Relaxed surfaces of GeWO4 (P213)

Miller indices refer to the conventional cell with roughly a = 7.2 Å. A slab's termination, or an adsorbate's site, needn't be the most stable one. Unless it was free, the lattice is the bulk crystal's, which may come from another functional.

A (201) slab (16 Ge, 64 O and 16 W atoms), relaxed in r2SCAN with the first 42 atoms held:
96
Lattice="7.2945 0 0 0 16.3111 0 0 0 28.7617" pbc="T T F"
O 2.186 14.027 11.605
W 4.834 5.994 11.974
Ge 2.321 0.593 12.082
O 0.422 0.178 12.272
O 1.04 5.209 12.436
O 5.329 14.767 12.447
W 2.461 9.826 12.465
O 5.108 1.302 12.588
O 1.965 2.42 12.675
O 5.612 7.367 12.824
O 1.461 8.485 12.912
W 6.108 16.272 13.035
O 4.687 4.578 13.064
O 1.682 11.33 13.053
O 4.069 9.609 13.227
Ge 5.968 9.193 13.417
W 1.186 3.793 13.526
O 2.608 0.062 13.94
O 5.833 12.071 13.894
O 6.873 3.313 14.157
Ge 1.326 12.901 14.158
Ge 4.974 3.411 14.603
O 3.225 12.998 14.605
O 6.255 16.249 14.822
O 2.186 4.24 14.867
W 4.834 12.518 15.236
Ge 2.321 7.118 15.345
O 0.422 6.702 15.535
W 2.461 0.039 15.727
O 5.329 4.981 15.709
O 1.04 11.733 15.698
O 5.108 7.826 15.85
O 1.965 8.944 15.938
O 5.612 13.891 16.086
O 1.461 15.009 16.174
O 1.682 1.544 16.315
W 6.108 6.485 16.297
O 4.687 11.102 16.326
O 4.069 16.133 16.489
Ge 5.968 15.718 16.679
W 1.186 10.317 16.788
O 5.833 2.285 17.157
O 6.092 15.415 7.618
O 3.167 3.494 7.684
Ge 1.553 0.271 7.816
O 3.494 0.206 8.033
Ge 2.298 10.408 8.834
W 4.93 15.779 8.821
O 0.456 9.988 9.008
O 1.491 1.72 9.139
O 1.383 15.216 9.139
O 5.198 8.619 9.215
W 2.593 3.161 9.251
O 1.983 12.276 9.359
O 5.217 11.451 9.533
O 4.471 14.267 9.674
W 6.122 9.931 9.815
O 1.716 4.588 9.882
O 5.681 0.666 9.964
W 1.297 13.725 10.156
O 4.004 2.773 10.336
O 6.894 13.376 10.6
O 5.835 5.494 10.666
O 2.612 9.896 10.677
Ge 5.746 2.356 10.845
Ge 1.347 6.258 10.84
Ge 5.03 12.938 10.999
O 3.212 6.428 11.33
O 6.311 9.781 11.603
O 2.663 6.53 17.159
O 6.859 9.883 17.431
Ge 1.383 3.373 17.763
Ge 4.994 10.054 17.922
Ge 2.099 13.955 17.917
O 6.26 6.415 18.085
O 2.188 10.817 18.096
O 3.247 2.935 18.162
O 0.356 13.538 18.426
W 4.944 2.586 18.606
O 2.034 15.645 18.798
W 2.475 6.38 18.946
O 5.363 11.723 18.88
O 0.823 2.044 19.088
O 1.57 4.86 19.229
O 5.63 4.035 19.403
O 1.551 7.692 19.546
W 6.24 13.15 19.511
O 5.03 1.095 19.622
O 5.139 14.591 19.623
O 4.104 6.323 19.754
W 1.283 0.532 19.941
Ge 5.945 5.903 19.928
O 7.141 16.105 20.728
Ge 5.2 16.04 20.946
O 2.445 0.896 21.144
O 6.814 12.818 21.077

A (201) slab (24 Ge, 96 O and 24 W atoms), relaxed in r2SCAN with the first 42 atoms held:
144
Lattice="7.2945 0 0 0 16.3111 0 0 0 35.2861" pbc="T T F"
O 2.186 4.24 14.867
W 4.834 12.518 15.236
Ge 2.321 7.118 15.345
O 0.422 6.702 15.535
W 2.461 0.039 15.727
O 5.329 4.981 15.709
O 1.04 11.733 15.698
O 5.108 7.826 15.85
O 1.965 8.944 15.938
O 5.612 13.891 16.086
O 1.461 15.009 16.174
O 1.682 1.544 16.315
W 6.108 6.485 16.297
O 4.687 11.102 16.326
O 4.069 16.133 16.489
Ge 5.968 15.718 16.679
W 1.186 10.317 16.788
O 5.833 2.285 17.157
O 2.608 6.586 17.202
Ge 1.326 3.114 17.421
O 6.873 9.838 17.419
O 3.225 3.211 17.867
Ge 4.974 9.935 17.865
O 6.255 6.462 18.084
O 2.186 10.764 18.129
W 4.834 2.732 18.498
Ge 2.321 13.642 18.607
O 0.422 13.226 18.797
O 1.04 1.946 18.96
W 2.461 6.564 18.989
O 5.329 11.505 18.971
O 5.108 14.351 19.112
O 1.965 15.469 19.2
O 5.612 4.104 19.349
O 1.461 5.222 19.436
O 4.687 1.316 19.588
O 1.682 8.068 19.577
W 6.108 13.01 19.559
O 4.069 6.347 19.751
Ge 5.968 5.931 19.941
W 1.186 0.531 20.05
O 5.833 8.809 20.419
O 3.304 3.497 7.632
O 6.05 15.02 7.612
Ge 1.539 0.153 7.718
O 3.473 16.244 7.752
O 0.306 9.803 8.739
Ge 2.115 10.41 8.653
W 4.82 15.514 8.695
O 1.63 1.626 8.971
O 1.569 12.24 9.042
W 2.665 3.103 9.16
O 1.386 15.23 9.168
O 5.111 8.507 9.478
O 5.186 11.372 9.559
O 4.22 14.077 9.612
O 5.522 0.449 9.802
O 1.694 4.474 9.794
W 6.126 9.851 9.797
W 1.124 13.667 10.034
O 4.036 2.73 10.286
O 2.364 10.079 10.526
O 6.696 13.5 10.495
Ge 5.827 2.19 10.585
O 5.954 5.292 10.644
Ge 1.392 6.162 10.697
Ge 4.92 12.828 10.92
O 3.297 6.301 11.034
O 6.614 9.83 11.531
O 2.047 13.651 11.489
W 4.875 5.953 11.811
Ge 2.315 0.513 12.119
O 5.349 1.435 12.346
W 2.459 9.827 12.304
O 0.481 16.199 12.291
O 1.18 5.209 12.379
O 5.636 7.412 12.538
O 5.226 14.885 12.602
O 1.848 2.337 12.673
O 1.647 8.364 12.732
O 4.177 9.692 12.802
W 6.143 16.273 13.045
O 4.624 4.699 13.08
O 1.69 11.183 13.178
Ge 6.001 9.169 13.264
W 1.213 3.812 13.496
O 2.658 0.068 13.939
O 5.844 12.043 13.919
O 6.856 3.46 14.078
Ge 1.337 12.836 14.118
Ge 4.96 3.489 14.557
O 3.222 12.981 14.599
O 6.248 0.057 14.831
O 2.601 12.992 20.455
O 6.869 0.068 20.687
Ge 1.313 9.56 20.729
Ge 4.985 0.213 21.168
O 3.209 9.588 21.208
O 6.306 12.981 21.347
O 2.196 1.006 21.367
W 4.86 9.237 21.79
Ge 2.353 3.879 22.022
O 5.337 1.866 22.108
O 0.977 8.349 22.206
W 2.495 13.087 22.241
O 0.53 3.357 22.484
O 5.295 4.685 22.554
O 5.495 10.712 22.613
O 1.989 5.637 22.748
O 1.579 14.475 22.684
O 4.827 7.84 22.907
O 1.702 11.614 22.94
W 6.107 3.222 22.982
O 4.128 13.161 22.995
Ge 5.963 12.535 23.167
W 1.228 7.096 23.475
O 2.967 3.219 23.755
O 5.694 15.709 23.797
O 6.944 6.748 24.252
Ge 1.272 0.221 24.366
Ge 5.039 6.887 24.589
O 2.307 7.757 24.642
Ge 2.18 10.859 24.701
O 6.012 2.97 24.761
O 3.049 15.86 24.791
O 0.389 10.319 25
W 4.772 15.693 25.253
W 2.478 3.197 25.49
O 5.341 8.575 25.492
O 1.875 12.6 25.485
O 1.539 1.677 25.728
O 0.573 15.283 25.674
O 1.464 4.542 25.808
W 6.312 9.946 26.126
O 5.033 14.13 26.118
O 5.216 0.808 26.244
O 5.277 11.423 26.315
O 3.953 3.246 26.547
Ge 5.762 2.639 26.634
W 1.173 13.846 26.591
O 7.12 13.116 27.534
Ge 5.186 12.896 27.568
O 6.951 9.552 27.654
O 2.403 14.34 27.674

A (211) slab (16 Ge, 64 O and 16 W atoms), relaxed in r2SCAN with the first 37 atoms held:
96
Lattice="10.316 0 0 0 12.6345 0 0 0 27.8701" pbc="T T F"
O 4.721 8.132 11.531
O 5.813 10.656 11.636
Ge 1.876 0.766 11.837
O 2.066 7.161 11.947
Ge 7.737 1.914 12.243
W 7.737 6.266 12.243
O 7.737 7.998 12.243
O 3.47 12.344 12.233
O 9.425 5.703 12.462
O 6.191 0.778 12.611
W 5.158 11.949 12.691
W 3.48 7.738 12.763
O 4.704 3.921 12.965
Ge 0.703 4.977 13.326
O 8.828 0.778 13.398
O 0.513 11.372 13.436
O 1.924 1.491 13.65
O 6.704 5.703 13.595
O 3.033 9.201 13.699
O 4.067 6.445 13.858
O 8.174 10.656 14.213
O 5.158 11.372 14.324
W 9.415 11.949 14.252
O 9.879 3.921 14.509
Ge 5.158 4.977 14.544
O 0.655 6.445 14.614
Ge 7.034 9.189 14.815
O 7.224 2.949 14.925
W 2.579 2.055 15.221
O 2.579 3.787 15.221
O 8.628 8.132 15.211
Ge 2.579 10.337 15.221
O 4.267 1.491 15.44
O 1.033 9.201 15.589
W 8.638 3.527 15.741
W 0 7.738 15.669
O 9.862 12.344 15.943
O 10.304 7.795 7.223
Ge 0.771 0.724 7.633
O 1.851 9.879 8.002
O 9.531 0.005 8.444
O 8.827 9.992 8.394
W 9.328 8.293 8.535
O 0.621 2.424 8.587
O 7.932 7.118 8.646
Ge 7.082 5.444 8.796
O 8.739 4.373 8.962
O 1.927 12.541 8.961
W 2.414 10.818 9.308
O 6.82 11.467 9.294
O 4.2 10.644 9.442
W 10.278 3.741 9.62
W 8.501 11.873 9.721
O 1.091 5.14 9.809
Ge 2.391 6.505 9.929
Ge 5.854 9.806 9.905
O 10.277 8.18 10.086
O 5.539 3.044 10.382
O 3.617 5.175 10.564
O 7.066 5.638 10.701
O 8.228 0.658 10.775
O 1.627 10.21 10.807
O 9.261 10.747 10.898
O 2.921 2.333 11.244
O 10.012 3.08 11.189
W 4.189 3.609 11.277
Ge 0.087 9.335 11.646
Ge 5.984 0.751 16.157
O 3.773 9.035 16.258
O 1.548 1.584 16.536
O 8.12 5.013 16.629
O 7.046 9.955 16.557
O 9.136 2.219 16.854
O 5.879 7.081 16.857
Ge 1.985 4.727 17.159
O 3.093 6.354 17.174
O 0.03 7.114 17.266
W 4.266 7.704 17.314
O 5.043 12.034 17.277
O 5.923 1.959 17.615
Ge 9.925 0.595 17.652
O 2.27 11.679 17.814
Ge 7.153 5.925 18.025
O 8.055 12.341 17.979
O 3.244 3.785 18.078
O 5.827 4.635 18.087
W 7.722 10.58 18.101
O 9.242 9.835 18.329
W 3.759 12.197 18.517
W 4.903 3.121 18.585
O 3.721 1.299 18.903
O 4.401 8.346 18.964
O 6.614 10.111 19.475
O 4.146 11.1 19.928
O 5.226 3.094 20.256
Ge 5.11 9.583 20.468

A (302) slab (24 Ge, 96 O and 24 W atoms), relaxed in r2SCAN with the first 70 atoms held:
144
Lattice="7.2945 0 0 0 26.3008 0 0 0 28.8959" pbc="T T F"
O 4.687 13.304 11.686
W 2.461 18.586 11.742
Ge 1.326 5.242 11.781
O 5.612 16.101 11.794
O 2.608 8.715 11.995
W 1.186 12.468 12.047
O 1.461 17.2 12.02
O 3.225 5.283 12.236
Ge 2.321 25.657 12.241
O 5.329 23.492 12.337
O 0.422 25.221 12.378
O 4.069 18.276 12.472
O 1.682 20.006 12.512
O 6.873 11.914 12.613
Ge 5.968 17.84 12.609
W 4.834 4.729 12.803
O 5.108 26.298 12.83
O 6.255 8.482 12.854
O 1.965 1.095 13.056
Ge 4.974 11.955 13.069
W 6.108 24.911 13.107
O 1.04 3.892 13.164
O 2.186 12.745 13.433
O 5.833 20.637 13.439
O 4.687 3.189 13.709
O 5.612 5.986 13.817
W 2.461 8.47 13.765
Ge 1.326 21.427 13.804
O 1.461 7.084 14.043
O 2.608 24.9 14.018
W 1.186 2.352 14.07
Ge 2.321 15.541 14.264
O 3.225 21.468 14.259
O 5.329 13.376 14.361
O 0.422 15.105 14.401
O 4.069 8.161 14.495
O 1.682 9.89 14.535
O 6.873 1.798 14.637
Ge 5.968 7.725 14.632
W 4.834 20.914 14.826
O 5.108 16.182 14.853
O 6.255 24.667 14.878
Ge 4.974 1.839 15.092
W 6.108 14.796 15.13
O 1.965 17.281 15.079
O 1.04 20.077 15.187
O 2.186 2.629 15.457
O 5.833 10.521 15.463
O 4.687 19.374 15.732
Ge 1.326 11.311 15.827
O 5.612 22.171 15.84
W 2.461 24.655 15.789
O 2.608 14.784 16.042
W 1.186 18.537 16.093
O 1.461 23.269 16.066
Ge 2.321 5.426 16.287
O 3.225 11.352 16.282
O 5.329 3.26 16.384
O 0.422 4.99 16.424
O 4.069 24.346 16.518
O 1.682 26.075 16.559
O 6.873 17.983 16.66
Ge 5.968 23.91 16.655
W 4.834 10.798 16.849
O 5.108 6.066 16.876
O 6.255 14.552 16.901
O 1.965 7.165 17.102
Ge 4.974 18.024 17.115
W 6.108 4.68 17.154
O 1.04 9.962 17.21
O 5.98 24.699 7.647
Ge 1.462 25.932 8.082
Ge 2.259 19.697 8.216
O 3.399 25.782 8.21
O 3.114 2.788 8.261
O 5.188 17.839 8.343
O 0.424 19.274 8.338
W 4.845 24.966 8.897
O 1.97 21.442 9.041
W 6.087 19.064 9.13
O 5.135 20.572 9.075
O 1.308 24.382 9.216
O 5.739 14.596 9.401
O 1.46 0.895 9.574
O 4.388 23.382 9.62
W 2.561 2.331 9.802
O 2.58 18.847 9.983
W 1.229 22.762 10.005
O 5.631 26.047 10.127
Ge 2.265 9.428 10.206
O 0.446 9.014 10.325
O 3.132 15.457 10.311
Ge 1.273 15.648 10.254
O 6.825 22.325 10.344
O 5.245 7.458 10.364
O 1.704 3.702 10.56
O 3.985 1.816 10.823
W 4.788 14.853 10.795
Ge 4.961 21.901 10.752
O 5.092 10.222 10.859
O 6.303 18.641 10.874
O 1.947 11.233 11.025
W 6.072 8.794 11.076
Ge 5.726 1.311 11.233
O 1.004 14.071 11.184
O 5.839 4.374 11.45
O 2.063 22.863 11.515
O 5.71 0.403 17.381
O 2.192 18.893 17.446
O 4.651 9.195 17.712
Ge 2.078 21.955 17.663
W 2.424 14.472 17.82
O 5.594 12.033 17.871
O 2.656 4.625 18.022
O 1.444 13.044 18.036
Ge 1.314 1.365 18.144
W 1.141 8.413 18.101
O 0.338 21.45 18.073
O 5.352 19.564 18.336
O 1.598 15.808 18.532
O 3.178 0.941 18.552
Ge 4.921 7.618 18.641
O 6.779 7.81 18.585
O 4.094 14.252 18.571
Ge 5.913 13.838 18.69
O 1.984 23.52 18.769
W 4.877 0.504 18.891
O 6.228 4.419 18.913
W 6.209 20.935 19.093
O 5.107 22.371 19.322
O 0.74 26.185 19.276
O 2.092 8.67 19.495
O 4.955 25.185 19.68
O 1.487 2.694 19.821
W 2.44 4.202 19.766
O 5.617 1.825 19.855
W 1.197 24.601 19.999
O 4.071 3.992 20.558
O 1.541 5.428 20.553
O 6.762 20.478 20.635
Ge 5.906 3.569 20.68
O 7.047 23.785 20.686
Ge 5.109 23.635 20.814
O 2.333 24.868 21.249

A (311) slab (20 Ge, 80 O and 20 W atoms), relaxed in r2SCAN with the first 53 atoms held:
120
Lattice="10.316 0 0 5.158 17.1072 0 0 0 28.1209" pbc="T T F"
O 3.016 0.56 11.719
O 7.082 4.075 11.769
O 10.316 1.246 11.953
W 4.257 1.827 11.983
W 8.638 10.38 11.983
Ge 5.861 7.564 12.057
Ge 7.034 16.118 12.057
O 8.628 15.008 12.263
O 11.862 8.231 12.448
W 10.316 14.54 12.646
Ge 7.737 0.071 12.656
O 9.225 8.916 12.836
O 11.349 15.995 12.821
O 4.721 6.318 13.037
O 8.191 11.658 13.159
O 2.066 5.289 13.278
Ge 10.316 7.352 13.256
O 5.671 13.842 13.278
W 7.737 4.356 13.414
O 9.425 3.763 13.531
O 5.813 8.785 13.581
O 13.986 15.858 13.596
O 4.704 1.921 13.717
O 7.737 6.062 13.716
O 13.332 13.002 13.919
O 7.082 16.516 13.968
W 3.48 5.715 14.183
O 10.316 13.688 14.153
W 14.573 14.268 14.183
Ge 11.019 2.898 14.256
Ge 12.192 11.452 14.256
O 3.47 10.343 14.462
O 6.704 3.566 14.648
W 5.158 9.875 14.845
Ge 7.737 12.512 14.856
O 4.067 4.251 15.035
O 6.191 11.329 15.02
O 9.879 1.652 15.237
O 3.033 6.993 15.358
O 7.224 0.623 15.478
Ge 5.158 2.686 15.456
O 10.829 9.177 15.478
W 7.737 16.798 15.613
O 9.425 16.205 15.731
O 10.971 4.119 15.78
O 8.828 11.192 15.795
O 2.579 1.396 15.915
O 4.704 14.362 15.916
O 8.174 8.336 16.118
O 12.24 11.851 16.168
W 8.638 1.049 16.382
O 5.158 9.022 16.352
W 9.415 9.603 16.382
O 6.977 13.193 7.741
Ge 6.31 16.592 8.004
O 4.85 15.614 8.765
O 12.527 14.535 8.936
O 11.069 5.809 9.13
O 7.544 15.604 9.11
O 9.388 13.244 9.247
W 7.691 13.779 9.17
O 0.847 0.957 9.258
O 9.234 7.982 9.32
O 8.199 5.247 9.515
O 12.338 8.821 9.668
Ge 7.178 3.752 9.786
W 9.604 6.4 9.868
Ge 11.005 12.226 9.871
W 13.869 15.029 9.872
O 8.775 2.587 9.993
W 10.423 2.079 10.453
O 6.767 13.134 10.601
O 1.116 3.54 10.781
Ge 2.404 4.876 10.939
O 9.861 11.049 10.853
O 4.135 13.627 10.857
O 13.359 16.354 10.965
O 5.658 1.414 11.077
O 7.196 10 11.122
W 12.952 9.068 11.248
O 3.668 3.451 11.435
O 4.334 8.365 11.351
O 11.019 13.467 11.401
O 12.965 10.8 11.547
Ge 5.37 12.371 11.592
O 9.907 6.408 11.671
Ge 7.181 6.768 15.873
Ge 11.147 15.327 16.317
O 8.598 5.732 16.518
O 6.699 16.115 16.819
W 10.287 5.242 17.005
Ge 2.708 7.732 17.14
O 10.191 13.806 17.128
O 11.367 6.653 17.215
O 14.279 16.667 17.252
O 8.124 2.358 17.503
O 7.406 13.391 17.597
W 12.928 12.247 17.775
Ge 4.731 14.944 17.794
Ge 1.931 1.883 17.908
O 3.052 3.425 17.86
O 3.746 6.296 17.887
O 4.148 11.506 17.878
O 13.233 14.022 17.916
O 5.913 4.241 17.982
O 11.082 16.231 17.963
O 9.855 9.821 18.104
W 8.91 13.709 18.382
O 10.21 4.426 18.502
W 4.218 4.656 18.485
O 3.207 0.812 18.67
O 5.776 1.686 18.811
Ge 7.073 2.999 19.041
W 4.87 0.11 19.091
O 11.854 11.584 19.083
O 8.899 15.327 19.124
O 9.288 12.321 19.507
Ge 10.316 10.771 19.825
O 4.188 4.627 20.187
O 10.34 16.957 20.743

A (110) slab (8 Ge, 32 O and 8 W atoms), relaxed in r2SCAN with the first 18 atoms held:
48
Lattice="7.2945 0 0 0 10.316 0 0 0 24.5438" pbc="T T F"
O 6.873 4.503 10.528
O 5.612 8.77 10.546
W 2.461 0.901 10.982
Ge 4.974 4.455 10.982
O 1.461 9.803 10.982
O 2.186 5.158 11.495
O 4.069 0.454 11.637
Ge 5.968 0 11.686
O 1.682 2.142 12.016
O 5.329 5.595 12.528
O 0.422 7.283 12.907
Ge 2.321 7.737 12.858
O 5.833 2.579 13.049
Ge 1.326 3.282 13.561
W 6.108 6.836 13.561
O 5.108 8.25 13.561
O 3.225 3.234 14.016
O 1.965 9.283 13.998
O 5.26 0.536 7.635
Ge 2.218 2.628 7.699
O 0.405 2.169 7.775
O 5.713 7.696 7.914
W 6.076 1.756 8.533
O 5.036 3.156 8.597
O 1.919 4.219 8.83
O 3.105 8.446 8.973
Ge 1.252 8.709 9.007
O 2.564 1.478 9.307
W 4.76 7.758 9.327
O 0.969 6.959 9.638
O 4.629 6.085 9.957
W 1.164 5.214 10.106
O 6.337 1.135 10.237
O 2.69 6.602 14.307
W 4.811 2.523 14.438
O 0.982 1.652 14.587
O 4.616 0.778 14.906
O 6.211 6.259 15.237
W 1.113 10.295 15.217
Ge 4.899 9.344 15.537
O 6.753 9.607 15.571
O 5.567 3.518 15.714
O 1.389 4.581 15.947
W 2.428 5.981 16.01
O 2.065 0.041 16.63
Ge 5.865 5.109 16.845
O 4.053 5.568 16.769
O 1.613 7.201 16.908
